Relaxed structures from a DFT study of Si on Ru's site at the coherent twin boundary on (10-12) in Ru (P63/mmc)

They can include metastable forms and reference structures, such as a clean host or a free molecule. Learned potentials proposed many of the starting structures, and made any amorphous part.

A guest at one site (Ru263Si), relaxed in r2SCAN:
264
Lattice="8.1128 -6.3332 0 8.1128 6.3332 0 0 0 34.8499" pbc="T T T"
Ru 2.705 -0.399 0.466
Ru 5.409 -0.398 0.47
Ru 8.114 -0.398 0.47
Ru 10.816 -0.398 0.47
Ru 13.521 -0.398 0.47
Ru 8.112 5.934 0.466
Ru 5.408 -4.146 0.991
Ru 8.114 -4.148 0.987
Ru 10.816 -4.148 0.987
Ru 5.409 2.187 0.991
Ru 8.113 2.184 0.988
Ru 10.817 2.184 0.988
Ru 4.054 -2.14 2.025
Ru 6.763 -2.139 2.027
Ru 9.465 -2.132 2.04
Ru 12.167 -2.139 2.027
Ru 6.763 4.194 2.025
Ru 9.465 4.193 2.024
Ru 1.352 0.461 2.573
Ru 4.055 0.453 2.565
Ru 6.762 0.455 2.569
Ru 9.465 0.455 2.576
Ru 12.168 0.455 2.569
Ru 14.875 0.453 2.565
Ru 5.407 -3.863 3.625
Ru 8.116 -3.858 3.629
Ru 10.814 -3.858 3.629
Ru 5.41 2.47 3.625
Ru 8.112 2.472 3.623
Ru 10.818 2.472 3.623
Ru 2.705 -1.272 4.116
Ru 5.407 -1.271 4.116
Ru 8.113 -1.278 4.133
Ru 10.817 -1.278 4.133
Ru 13.523 -1.271 4.116
Ru 8.112 5.061 4.116
Ru 1.352 0.723 5.196
Ru 4.054 0.725 5.198
Ru 6.765 0.716 5.203
Ru 9.465 0.715 5.212
Ru 12.165 0.716 5.203
Ru 14.875 0.725 5.198
Ru 4.046 -3.045 5.738
Ru 6.769 -3.029 5.726
Ru 12.161 -3.029 5.726
Ru 6.771 3.289 5.738
Ru 9.465 3.298 5.732
Ru 9.465 -3.02 5.754
Ru 5.399 -1.05 6.679
Ru 13.531 -1.05 6.679
Ru 2.705 -1.037 6.696
Ru 8.133 -1.021 6.743
Ru 10.797 -1.021 6.743
Ru 8.112 5.296 6.696
Ru 8.111 -4.655 7.326
Ru 2.706 1.678 7.326
Ru 5.399 1.707 7.336
Ru 8.123 1.673 7.327
Ru 10.807 1.673 7.327
Ru 13.531 1.707 7.336
Ru 4.054 -2.752 8.64
Ru 6.772 -2.743 8.64
Ru 9.465 -2.723 8.64
Ru 12.158 -2.743 8.64
Ru 1.352 -0.161 8.64
Ru 4.081 -0.161 8.64
Ru 6.677 -0.154 8.64
Ru 12.253 -0.154 8.64
Ru 14.849 -0.161 8.64
Si 9.465 -0.084 8.64
Ru 6.763 3.581 8.64
Ru 9.465 3.587 8.64
Ru 5.399 1.707 9.943
Ru 13.531 1.707 9.943
Ru 8.111 -4.655 9.953
Ru 2.706 1.678 9.953
Ru 8.123 1.673 9.953
Ru 10.807 1.673 9.953
Ru 8.133 -1.021 10.536
Ru 10.797 -1.021 10.536
Ru 5.399 -1.05 10.601
Ru 13.531 -1.05 10.601
Ru 2.705 -1.037 10.583
Ru 8.112 5.296 10.583
Ru 4.046 -3.045 11.542
Ru 9.465 -3.02 11.525
Ru 6.771 3.289 11.542
Ru 9.465 3.298 11.548
Ru 6.769 -3.029 11.554
Ru 12.161 -3.029 11.554
Ru 1.352 0.723 12.084
Ru 4.054 0.725 12.082
Ru 6.765 0.716 12.076
Ru 9.465 0.715 12.067
Ru 12.165 0.716 12.076
Ru 14.875 0.725 12.082
Ru 8.113 -1.278 13.146
Ru 10.817 -1.278 13.146
Ru 2.705 -1.272 13.163
Ru 5.407 -1.271 13.163
Ru 13.523 -1.271 13.163
Ru 8.112 5.061 13.163
Ru 5.407 -3.863 13.654
Ru 8.116 -3.858 13.651
Ru 10.814 -3.858 13.651
Ru 5.41 2.47 13.654
Ru 8.112 2.472 13.656
Ru 10.818 2.472 13.656
Ru 1.352 0.461 14.706
Ru 4.055 0.453 14.715
Ru 6.762 0.455 14.71
Ru 9.465 0.455 14.703
Ru 12.168 0.455 14.71
Ru 14.875 0.453 14.715
Ru 9.465 -2.132 15.239
Ru 4.054 -2.14 15.254
Ru 6.763 -2.139 15.252
Ru 12.167 -2.139 15.252
Ru 6.763 4.194 15.254
Ru 9.465 4.193 15.255
Ru 5.408 -4.146 16.289
Ru 8.114 -4.148 16.292
Ru 10.816 -4.148 16.292
Ru 5.409 2.187 16.289
Ru 8.113 2.184 16.291
Ru 10.817 2.184 16.291
Ru 2.705 -0.399 16.814
Ru 5.409 -0.398 16.809
Ru 8.114 -0.398 16.809
Ru 10.816 -0.398 16.809
Ru 13.521 -0.398 16.809
Ru 8.112 5.934 16.814
Ru 4.057 -2.419 17.879
Ru 6.761 -2.416 17.876
Ru 9.465 -2.418 17.873
Ru 12.169 -2.416 17.876
Ru 6.761 3.914 17.879
Ru 9.465 3.918 17.877
Ru 6.761 -5.001 18.397
Ru 9.465 -5.002 18.397
Ru 4.056 1.332 18.397
Ru 6.761 1.332 18.396
Ru 9.465 1.333 18.398
Ru 12.169 1.332 18.396
Ru 2.704 -0.677 19.438
Ru 5.409 -0.677 19.436
Ru 8.113 -0.677 19.435
Ru 10.817 -0.677 19.435
Ru 13.521 -0.677 19.436
Ru 8.113 5.656 19.438
Ru 5.408 -3.271 19.977
Ru 8.113 -3.27 19.976
Ru 10.817 -3.27 19.976
Ru 5.409 3.063 19.977
Ru 8.113 3.064 19.976
Ru 10.817 3.064 19.976
Ru 1.352 1.044 21.036
Ru 4.057 1.046 21.035
Ru 6.761 1.045 21.035
Ru 9.465 1.044 21.036
Ru 12.169 1.045 21.035
Ru 14.873 1.046 21.035
Ru 4.056 -1.544 21.531
Ru 6.761 -1.544 21.529
Ru 9.465 -1.544 21.529
Ru 12.169 -1.544 21.529
Ru 6.761 4.789 21.531
Ru 9.465 4.789 21.53
Ru 5.409 -3.533 22.61
Ru 8.113 -3.534 22.609
Ru 10.817 -3.534 22.609
Ru 5.408 2.8 22.61
Ru 8.113 2.799 22.61
Ru 10.817 2.799 22.61
Ru 8.113 -6.115 23.142
Ru 2.705 0.218 23.142
Ru 5.408 0.218 23.141
Ru 8.113 0.218 23.142
Ru 10.817 0.218 23.142
Ru 13.522 0.218 23.141
Ru 4.057 -1.78 24.111
Ru 6.761 -1.78 24.111
Ru 9.465 -1.78 24.11
Ru 12.169 -1.78 24.111
Ru 6.76 4.553 24.111
Ru 9.465 4.552 24.112
Ru 6.761 -4.508 24.754
Ru 9.465 -4.508 24.754
Ru 4.056 1.825 24.754
Ru 6.761 1.824 24.755
Ru 9.465 1.826 24.753
Ru 12.169 1.824 24.755
Ru 5.408 -2.655 26.065
Ru 8.114 -2.655 26.065
Ru 10.816 -2.655 26.065
Ru 2.704 -0.065 26.065
Ru 5.408 -0.065 26.065
Ru 8.113 -0.065 26.065
Ru 10.817 -0.065 26.065
Ru 13.522 -0.065 26.065
Ru 5.409 3.678 26.065
Ru 8.112 3.678 26.065
Ru 10.818 3.678 26.065
Ru 8.113 6.268 26.065
Ru 6.761 -4.508 27.375
Ru 9.465 -4.508 27.375
Ru 4.056 1.825 27.375
Ru 6.761 1.824 27.374
Ru 9.465 1.826 27.376
Ru 12.169 1.824 27.374
Ru 4.057 -1.78 28.018
Ru 6.761 -1.78 28.018
Ru 9.465 -1.78 28.019
Ru 12.169 -1.78 28.018
Ru 6.76 4.553 28.018
Ru 9.465 4.552 28.017
Ru 8.113 -6.115 28.987
Ru 2.705 0.218 28.987
Ru 5.408 0.218 28.988
Ru 8.113 0.218 28.987
Ru 10.817 0.218 28.987
Ru 13.522 0.218 28.988
Ru 5.409 -3.533 29.519
Ru 8.113 -3.534 29.52
Ru 10.817 -3.534 29.52
Ru 5.408 2.8 29.519
Ru 8.113 2.799 29.519
Ru 10.817 2.799 29.519
Ru 4.056 -1.544 30.598
Ru 6.761 -1.544 30.6
Ru 9.465 -1.544 30.6
Ru 12.169 -1.544 30.6
Ru 6.761 4.789 30.598
Ru 9.465 4.789 30.599
Ru 1.352 1.044 31.093
Ru 4.057 1.046 31.094
Ru 6.761 1.045 31.094
Ru 9.465 1.044 31.093
Ru 12.169 1.045 31.094
Ru 14.873 1.046 31.094
Ru 5.408 -3.271 32.152
Ru 8.113 -3.27 32.153
Ru 10.817 -3.27 32.153
Ru 5.409 3.063 32.152
Ru 8.113 3.064 32.153
Ru 10.817 3.064 32.153
Ru 2.704 -0.677 32.692
Ru 5.409 -0.677 32.694
Ru 8.113 -0.677 32.694
Ru 10.817 -0.677 32.694
Ru 13.521 -0.677 32.694
Ru 8.113 5.656 32.692
Ru 6.761 -5.001 33.732
Ru 9.465 -5.002 33.732
Ru 4.056 1.332 33.732
Ru 6.761 1.332 33.733
Ru 9.465 1.333 33.731
Ru 12.169 1.332 33.733
Ru 4.057 -2.419 34.25
Ru 6.761 -2.416 34.253
Ru 9.465 -2.418 34.257
Ru 12.169 -2.416 34.253
Ru 6.761 3.914 34.25
Ru 9.465 3.918 34.252

A guest at one site (Ru263Si), relaxed in r2SCAN:
264
Lattice="8.1128 -6.3332 0 8.1128 6.3332 0 0 0 34.8499" pbc="T T T"
Ru 2.705 -0.4 0.454
Ru 5.407 -0.396 0.457
Ru 8.111 -0.397 0.457
Ru 10.819 -0.397 0.457
Ru 13.523 -0.396 0.457
Ru 8.112 5.933 0.454
Ru 5.408 -4.145 0.976
Ru 8.111 -4.149 0.97
Ru 10.819 -4.149 0.97
Ru 5.409 2.188 0.976
Ru 8.113 2.185 0.974
Ru 10.817 2.185 0.974
Ru 4.056 -2.139 2.013
Ru 6.759 -2.136 2.011
Ru 9.465 -2.141 2.007
Ru 12.171 -2.136 2.011
Ru 6.761 4.194 2.013
Ru 9.465 4.198 2.018
Ru 1.352 0.456 2.553
Ru 4.057 0.458 2.561
Ru 6.758 0.457 2.557
Ru 9.465 0.457 2.553
Ru 12.172 0.457 2.557
Ru 14.873 0.458 2.561
Ru 5.407 -3.859 3.613
Ru 8.11 -3.862 3.597
Ru 10.82 -3.862 3.597
Ru 5.41 2.474 3.613
Ru 8.113 2.473 3.614
Ru 10.817 2.473 3.614
Ru 2.705 -1.271 4.106
Ru 5.408 -1.271 4.105
Ru 8.111 -1.267 4.093
Ru 10.819 -1.267 4.093
Ru 13.522 -1.271 4.105
Ru 8.112 5.062 4.106
Ru 1.352 0.733 5.186
Ru 4.057 0.723 5.187
Ru 6.765 0.714 5.196
Ru 9.465 0.723 5.184
Ru 12.165 0.714 5.196
Ru 14.873 0.723 5.187
Ru 4.054 -3.038 5.725
Ru 6.763 -3.033 5.709
Ru 9.465 -3.028 5.676
Ru 12.167 -3.033 5.709
Ru 6.763 3.295 5.725
Ru 9.465 3.306 5.725
Ru 2.7 -1.04 6.687
Ru 5.406 -1.041 6.689
Ru 8.093 -1.026 6.666
Ru 10.837 -1.026 6.666
Ru 13.524 -1.041 6.689
Ru 8.117 5.294 6.687
Ru 8.116 -4.668 7.282
Ru 2.701 1.665 7.282
Ru 5.389 1.706 7.334
Ru 8.125 1.686 7.333
Ru 10.805 1.686 7.333
Ru 13.541 1.706 7.334
Si 9.465 -2.848 8.64
Ru 4.081 -2.747 8.64
Ru 6.834 -2.71 8.64
Ru 12.096 -2.71 8.64
Ru 9.465 -0.269 8.64
Ru 1.352 -0.156 8.64
Ru 4.056 -0.161 8.64
Ru 14.874 -0.161 8.64
Ru 6.752 -0.136 8.64
Ru 12.178 -0.136 8.64
Ru 6.736 3.586 8.64
Ru 9.465 3.59 8.64
Ru 5.389 1.706 9.945
Ru 8.125 1.686 9.946
Ru 10.805 1.686 9.946
Ru 13.541 1.706 9.945
Ru 8.116 -4.668 9.997
Ru 2.701 1.665 9.997
Ru 2.7 -1.04 10.592
Ru 5.406 -1.041 10.59
Ru 8.093 -1.026 10.613
Ru 10.837 -1.026 10.613
Ru 13.524 -1.041 10.59
Ru 8.117 5.294 10.592
Ru 4.054 -3.038 11.554
Ru 6.763 -3.033 11.57
Ru 9.465 -3.028 11.603
Ru 12.167 -3.033 11.57
Ru 6.763 3.295 11.554
Ru 9.465 3.306 11.554
Ru 1.352 0.733 12.093
Ru 4.057 0.723 12.092
Ru 6.765 0.714 12.083
Ru 9.465 0.723 12.096
Ru 12.165 0.714 12.083
Ru 14.873 0.723 12.092
Ru 2.705 -1.271 13.174
Ru 5.408 -1.271 13.174
Ru 8.111 -1.267 13.186
Ru 10.819 -1.267 13.186
Ru 13.522 -1.271 13.174
Ru 8.112 5.062 13.174
Ru 5.407 -3.859 13.667
Ru 8.11 -3.862 13.683
Ru 10.82 -3.862 13.683
Ru 5.41 2.474 13.667
Ru 8.113 2.473 13.665
Ru 10.817 2.473 13.665
Ru 1.352 0.456 14.726
Ru 4.057 0.458 14.718
Ru 6.758 0.457 14.723
Ru 9.465 0.457 14.726
Ru 12.172 0.457 14.723
Ru 14.873 0.458 14.718
Ru 4.056 -2.139 15.266
Ru 6.759 -2.136 15.269
Ru 9.465 -2.141 15.272
Ru 12.171 -2.136 15.269
Ru 6.761 4.194 15.266
Ru 9.465 4.198 15.261
Ru 5.408 -4.145 16.303
Ru 8.111 -4.149 16.309
Ru 10.819 -4.149 16.309
Ru 5.409 2.188 16.303
Ru 8.113 2.185 16.305
Ru 10.817 2.185 16.305
Ru 2.705 -0.4 16.825
Ru 5.407 -0.396 16.822
Ru 8.111 -0.397 16.822
Ru 10.819 -0.397 16.822
Ru 13.523 -0.396 16.822
Ru 8.112 5.933 16.825
Ru 4.057 -2.416 17.887
Ru 6.76 -2.416 17.891
Ru 9.465 -2.416 17.89
Ru 12.17 -2.416 17.891
Ru 6.761 3.917 17.887
Ru 9.465 3.917 17.888
Ru 6.76 -5 18.408
Ru 9.465 -5.003 18.409
Ru 4.057 1.333 18.408
Ru 6.76 1.333 18.407
Ru 9.465 1.335 18.405
Ru 12.17 1.333 18.407
Ru 2.705 -0.677 19.446
Ru 5.408 -0.676 19.446
Ru 8.113 -0.676 19.446
Ru 10.817 -0.676 19.446
Ru 13.522 -0.676 19.446
Ru 8.112 5.657 19.446
Ru 5.409 -3.27 19.987
Ru 8.113 -3.27 19.986
Ru 10.817 -3.27 19.986
Ru 5.408 3.063 19.987
Ru 8.113 3.063 19.985
Ru 10.817 3.063 19.985
Ru 1.352 1.046 21.043
Ru 4.056 1.045 21.044
Ru 6.761 1.046 21.042
Ru 9.465 1.046 21.043
Ru 12.169 1.046 21.042
Ru 14.874 1.045 21.044
Ru 4.057 -1.543 21.537
Ru 6.761 -1.544 21.537
Ru 9.465 -1.543 21.538
Ru 12.169 -1.544 21.537
Ru 6.76 4.79 21.537
Ru 9.465 4.789 21.537
Ru 5.408 -3.534 22.616
Ru 8.113 -3.533 22.616
Ru 10.817 -3.533 22.616
Ru 5.409 2.8 22.616
Ru 8.112 2.8 22.615
Ru 10.818 2.8 22.615
Ru 8.113 -6.115 23.147
Ru 2.704 0.218 23.147
Ru 5.409 0.219 23.147
Ru 8.113 0.218 23.147
Ru 10.817 0.218 23.147
Ru 13.521 0.219 23.147
Ru 4.056 -1.779 24.115
Ru 6.761 -1.778 24.115
Ru 9.465 -1.778 24.116
Ru 12.169 -1.778 24.115
Ru 6.761 4.554 24.115
Ru 9.465 4.554 24.115
Ru 6.761 -4.509 24.756
Ru 9.465 -4.508 24.755
Ru 4.056 1.824 24.756
Ru 6.76 1.825 24.755
Ru 9.465 1.825 24.756
Ru 12.169 1.825 24.755
Ru 5.409 -2.656 26.065
Ru 8.112 -2.656 26.065
Ru 10.818 -2.656 26.065
Ru 2.704 -0.067 26.065
Ru 5.409 -0.067 26.065
Ru 8.113 -0.067 26.065
Ru 10.817 -0.067 26.065
Ru 13.521 -0.067 26.065
Ru 5.408 3.677 26.065
Ru 8.113 3.677 26.065
Ru 10.817 3.677 26.065
Ru 8.113 6.266 26.065
Ru 6.761 -4.509 27.373
Ru 9.465 -4.508 27.374
Ru 4.056 1.824 27.373
Ru 6.76 1.825 27.374
Ru 9.465 1.825 27.373
Ru 12.169 1.825 27.374
Ru 4.056 -1.779 28.014
Ru 6.761 -1.778 28.014
Ru 9.465 -1.778 28.013
Ru 12.169 -1.778 28.014
Ru 6.761 4.554 28.014
Ru 9.465 4.554 28.014
Ru 8.113 -6.115 28.982
Ru 2.704 0.218 28.982
Ru 5.409 0.219 28.982
Ru 8.113 0.218 28.982
Ru 10.817 0.218 28.982
Ru 13.521 0.219 28.982
Ru 5.408 -3.534 29.513
Ru 8.113 -3.533 29.513
Ru 10.817 -3.533 29.513
Ru 5.409 2.8 29.513
Ru 8.112 2.8 29.514
Ru 10.818 2.8 29.514
Ru 4.057 -1.543 30.592
Ru 6.761 -1.544 30.592
Ru 9.465 -1.543 30.591
Ru 12.169 -1.544 30.592
Ru 6.76 4.79 30.592
Ru 9.465 4.789 30.592
Ru 1.352 1.046 31.086
Ru 4.056 1.045 31.086
Ru 6.761 1.046 31.087
Ru 9.465 1.046 31.087
Ru 12.169 1.046 31.087
Ru 14.874 1.045 31.086
Ru 5.409 -3.27 32.142
Ru 8.113 -3.27 32.143
Ru 10.817 -3.27 32.143
Ru 5.408 3.063 32.142
Ru 8.113 3.063 32.144
Ru 10.817 3.063 32.144
Ru 2.705 -0.677 32.683
Ru 5.408 -0.676 32.683
Ru 8.113 -0.676 32.683
Ru 10.817 -0.676 32.683
Ru 13.522 -0.676 32.683
Ru 8.112 5.657 32.683
Ru 6.76 -5 33.721
Ru 9.465 -5.003 33.72
Ru 4.057 1.333 33.721
Ru 6.76 1.333 33.722
Ru 9.465 1.335 33.724
Ru 12.17 1.333 33.722
Ru 4.057 -2.416 34.242
Ru 6.76 -2.416 34.238
Ru 9.465 -2.416 34.239
Ru 12.17 -2.416 34.238
Ru 6.761 3.917 34.242
Ru 9.465 3.917 34.241

A guest at one site (Ru263Si), relaxed in r2SCAN:
264
Lattice="8.1128 -6.3332 0 8.1128 6.3332 0 0 0 34.8499" pbc="T T T"
Ru 2.705 -0.412 0.464
Ru 5.408 -0.412 0.466
Ru 8.113 -0.412 0.464
Ru 10.818 -0.412 0.466
Ru 13.52 -0.412 0.464
Ru 8.113 5.926 0.472
Ru 5.41 -4.16 0.984
Ru 8.113 -4.163 0.985
Ru 10.816 -4.16 0.984
Ru 5.409 2.17 0.981
Ru 8.113 2.176 0.986
Ru 10.816 2.17 0.981
Ru 4.06 -2.155 2.02
Ru 6.763 -2.155 2.025
Ru 9.463 -2.155 2.025
Ru 12.165 -2.155 2.02
Ru 6.76 4.181 2.02
Ru 9.465 4.181 2.02
Ru 1.35 0.44 2.568
Ru 4.059 0.439 2.566
Ru 6.759 0.437 2.561
Ru 9.467 0.437 2.561
Ru 12.166 0.439 2.566
Ru 14.875 0.44 2.568
Ru 5.41 -3.88 3.622
Ru 8.113 -3.873 3.622
Ru 10.816 -3.88 3.622
Ru 5.408 2.462 3.621
Ru 8.113 2.454 3.616
Ru 10.818 2.462 3.621
Ru 2.705 -1.285 4.11
Ru 5.415 -1.294 4.127
Ru 8.113 -1.287 4.121
Ru 10.81 -1.294 4.127
Ru 13.52 -1.285 4.11
Ru 8.113 5.042 4.119
Ru 1.337 0.68 5.208
Ru 4.058 0.706 5.19
Ru 6.76 0.703 5.196
Ru 9.465 0.703 5.196
Ru 12.168 0.706 5.19
Ru 14.889 0.68 5.208
Ru 4.056 -3.045 5.717
Ru 6.775 -3.049 5.738
Ru 9.45 -3.049 5.738
Ru 12.169 -3.045 5.717
Ru 6.758 3.278 5.71
Ru 9.468 3.278 5.71
Ru 2.711 -1.054 6.685
Ru 5.413 -1.055 6.702
Ru 10.812 -1.055 6.702
Ru 13.514 -1.054 6.685
Ru 8.113 -1.041 6.694
Ru 8.113 5.25 6.675
Si 8.113 -4.533 7.346
Ru 2.737 1.699 7.339
Ru 5.386 1.698 7.336
Ru 8.113 1.704 7.343
Ru 10.84 1.698 7.336
Ru 13.488 1.699 7.339
Ru 4.048 -2.747 8.64
Ru 12.178 -2.747 8.64
Ru 4.054 -0.162 8.635
Ru 12.172 -0.162 8.635
Ru 1.339 -0.106 8.591
Ru 6.766 -0.136 8.636
Ru 9.46 -0.136 8.636
Ru 14.887 -0.106 8.591
Ru 6.75 -2.71 8.673
Ru 9.476 -2.71 8.673
Ru 6.763 3.601 8.651
Ru 9.463 3.601 8.651
Ru 8.113 -4.656 9.972
Ru 2.704 1.705 9.955
Ru 5.408 1.695 9.955
Ru 8.113 1.705 9.952
Ru 10.817 1.695 9.955
Ru 13.522 1.705 9.955
Ru 2.687 -1.014 10.571
Ru 5.412 -1.025 10.585
Ru 8.113 -1.03 10.582
Ru 10.813 -1.025 10.585
Ru 13.539 -1.014 10.571
Ru 8.113 5.337 10.557
Ru 6.764 3.322 11.546
Ru 9.462 3.322 11.546
Ru 4.052 -3.014 11.553
Ru 6.761 -3.018 11.556
Ru 9.465 -3.018 11.556
Ru 12.173 -3.014 11.553
Ru 1.353 0.73 12.095
Ru 4.055 0.736 12.08
Ru 6.76 0.736 12.092
Ru 9.466 0.736 12.092
Ru 12.17 0.736 12.08
Ru 14.872 0.73 12.095
Ru 2.704 -1.254 13.154
Ru 5.407 -1.257 13.161
Ru 8.113 -1.259 13.162
Ru 10.818 -1.257 13.161
Ru 13.522 -1.254 13.154
Ru 8.113 5.069 13.159
Ru 5.407 -3.846 13.662
Ru 8.113 -3.85 13.664
Ru 10.818 -3.846 13.662
Ru 5.411 2.484 13.656
Ru 8.113 2.491 13.653
Ru 10.815 2.484 13.656
Ru 1.354 0.466 14.718
Ru 4.056 0.465 14.716
Ru 6.761 0.466 14.718
Ru 9.465 0.466 14.718
Ru 12.169 0.465 14.716
Ru 14.872 0.466 14.718
Ru 4.056 -2.127 15.255
Ru 6.76 -2.129 15.257
Ru 9.466 -2.129 15.257
Ru 12.17 -2.127 15.255
Ru 6.762 4.206 15.256
Ru 9.464 4.206 15.256
Ru 5.408 -4.136 16.296
Ru 8.113 -4.137 16.296
Ru 10.817 -4.136 16.296
Ru 5.409 2.198 16.292
Ru 8.113 2.194 16.298
Ru 10.817 2.198 16.292
Ru 2.704 -0.388 16.814
Ru 5.408 -0.388 16.815
Ru 8.113 -0.385 16.813
Ru 10.818 -0.388 16.815
Ru 13.522 -0.388 16.814
Ru 8.113 5.944 16.814
Ru 4.056 -2.409 17.882
Ru 6.761 -2.408 17.881
Ru 9.465 -2.408 17.881
Ru 12.17 -2.409 17.882
Ru 6.76 3.924 17.88
Ru 9.465 3.924 17.88
Ru 6.761 -4.994 18.401
Ru 9.465 -4.994 18.401
Ru 4.057 1.34 18.4
Ru 6.76 1.338 18.401
Ru 9.466 1.338 18.401
Ru 12.169 1.34 18.4
Ru 2.704 -0.67 19.44
Ru 5.409 -0.669 19.438
Ru 8.113 -0.67 19.44
Ru 10.817 -0.669 19.438
Ru 13.521 -0.67 19.44
Ru 8.113 5.663 19.439
Ru 5.409 -3.264 19.98
Ru 8.113 -3.263 19.979
Ru 10.817 -3.264 19.98
Ru 5.408 3.07 19.979
Ru 8.113 3.069 19.98
Ru 10.817 3.07 19.979
Ru 1.352 1.05 21.037
Ru 4.056 1.051 21.038
Ru 6.761 1.05 21.038
Ru 9.465 1.05 21.038
Ru 12.169 1.051 21.038
Ru 14.873 1.05 21.037
Ru 4.057 -1.539 21.533
Ru 6.761 -1.54 21.533
Ru 9.465 -1.54 21.533
Ru 12.169 -1.539 21.533
Ru 6.761 4.794 21.532
Ru 9.465 4.794 21.532
Ru 5.408 -3.529 22.611
Ru 8.113 -3.53 22.612
Ru 10.817 -3.529 22.611
Ru 5.409 2.803 22.612
Ru 8.113 2.803 22.611
Ru 10.817 2.803 22.612
Ru 8.113 -6.111 23.141
Ru 2.704 0.221 23.143
Ru 5.409 0.222 23.141
Ru 8.113 0.221 23.143
Ru 10.817 0.222 23.141
Ru 13.522 0.221 23.143
Ru 4.056 -1.777 24.113
Ru 6.76 -1.777 24.113
Ru 9.465 -1.777 24.113
Ru 12.17 -1.777 24.113
Ru 6.761 4.556 24.113
Ru 9.465 4.556 24.113
Ru 6.761 -4.509 24.755
Ru 9.465 -4.509 24.755
Ru 4.056 1.824 24.755
Ru 6.761 1.824 24.755
Ru 9.465 1.824 24.755
Ru 12.169 1.824 24.755
Ru 5.409 -2.657 26.063
Ru 8.113 -2.657 26.063
Ru 10.817 -2.657 26.063
Ru 2.704 -0.069 26.063
Ru 5.409 -0.068 26.066
Ru 8.113 -0.068 26.063
Ru 10.817 -0.068 26.066
Ru 13.521 -0.069 26.063
Ru 5.409 3.675 26.063
Ru 8.113 3.675 26.064
Ru 10.817 3.675 26.063
Ru 8.113 6.265 26.067
Ru 6.76 -4.511 27.375
Ru 9.465 -4.511 27.375
Ru 4.056 1.821 27.375
Ru 6.761 1.821 27.375
Ru 9.465 1.821 27.375
Ru 12.17 1.821 27.375
Ru 4.056 -1.786 28.017
Ru 6.761 -1.787 28.017
Ru 9.465 -1.787 28.017
Ru 12.169 -1.786 28.017
Ru 6.761 4.547 28.017
Ru 9.465 4.547 28.017
Ru 8.113 -6.122 28.985
Ru 2.704 0.212 28.986
Ru 5.408 0.211 28.983
Ru 8.113 0.212 28.986
Ru 10.817 0.211 28.983
Ru 13.521 0.212 28.986
Ru 5.409 -3.542 29.517
Ru 8.113 -3.541 29.517
Ru 10.817 -3.542 29.517
Ru 5.409 2.792 29.518
Ru 8.113 2.791 29.517
Ru 10.817 2.792 29.518
Ru 4.056 -1.553 30.597
Ru 6.761 -1.553 30.597
Ru 9.464 -1.553 30.597
Ru 12.169 -1.553 30.597
Ru 6.761 4.781 30.597
Ru 9.465 4.781 30.597
Ru 1.353 1.035 31.092
Ru 4.056 1.036 31.091
Ru 6.76 1.035 31.09
Ru 9.465 1.035 31.09
Ru 12.169 1.036 31.091
Ru 14.873 1.035 31.092
Ru 8.113 -3.279 32.149
Ru 5.409 3.054 32.148
Ru 10.817 3.054 32.148
Ru 5.408 -3.279 32.151
Ru 10.817 -3.279 32.151
Ru 8.113 3.053 32.15
Ru 2.703 -0.686 32.69
Ru 5.409 -0.688 32.69
Ru 8.113 -0.684 32.691
Ru 10.816 -0.688 32.69
Ru 13.522 -0.686 32.69
Ru 8.113 5.646 32.691
Ru 6.761 -5.013 33.729
Ru 9.464 -5.013 33.729
Ru 4.056 1.319 33.728
Ru 6.761 1.319 33.726
Ru 9.464 1.319 33.726
Ru 12.169 1.319 33.728
Ru 4.057 -2.43 34.247
Ru 6.76 -2.431 34.249
Ru 9.466 -2.431 34.249
Ru 12.169 -2.43 34.247
Ru 6.761 3.903 34.247
Ru 9.465 3.903 34.247
